Relaxed structures from a DFT study of the gas-phase reaction WCl5 + Si(OH)2(OSiH3)2 → W(OSi(OH)(OSiH3)2)Cl4 + HCl; second reactant: a molecular model of a geminal silanol, surface modeled: silica

They can include metastable forms and fragments. Learned potentials proposed many of the starting structures.

A free molecule (4 Cl, 7 H, 4 O, 3 Si and 1 W atoms, doublet), relaxed in ωB97X-D3(BJ):
19
pbc="F F F"
W 0.15 -1.278 2.121
Cl -0.264 0.028 3.961
Cl 2.141 -1.851 3.01
Cl 0.587 -2.819 0.394
Cl -1.701 -2.474 2.584
O 0.043 0.066 0.946
Si -0.275 0.283 -0.707
O -1.449 -0.748 -1.125
H -1.25 -1.691 -1.075
O 1.121 0.066 -1.452
Si 2.67 -0.474 -1.26
H 2.989 -0.538 0.186
H 2.806 -1.807 -1.887
H 3.564 0.5 -1.93
O -0.819 1.777 -0.87
Si -2.27 2.565 -0.751
H -3.043 2.363 -1.999
H -3.024 2.029 0.408
H -1.977 4.002 -0.555

The reactants' complex (5 Cl, 8 H, 4 O, 3 Si and 1 W atoms, doublet), relaxed in ωB97X-D3(BJ):
21
pbc="F F F"
W 0.816 2.599 1.072
Cl 1.326 1.233 2.805
Cl 3.051 2.978 0.642
Cl 0.251 3.463 -0.958
Cl -1.445 1.988 1.338
Cl 0.556 4.488 2.25
O 1.115 0.782 -0.1
H 1.976 0.757 -0.54
Si 0.017 -0.444 -0.502
O -1.231 0.166 -1.329
H -1.78 0.823 -0.881
O -0.367 -1.172 0.868
Si -1.558 -1.383 1.992
H -1.62 -2.835 2.287
H -2.856 -0.931 1.436
H -1.222 -0.632 3.22
O 0.873 -1.387 -1.482
Si 0.581 -2.401 -2.756
H 0.492 -1.609 -4.005
H -0.69 -3.131 -2.524
H 1.714 -3.352 -2.833
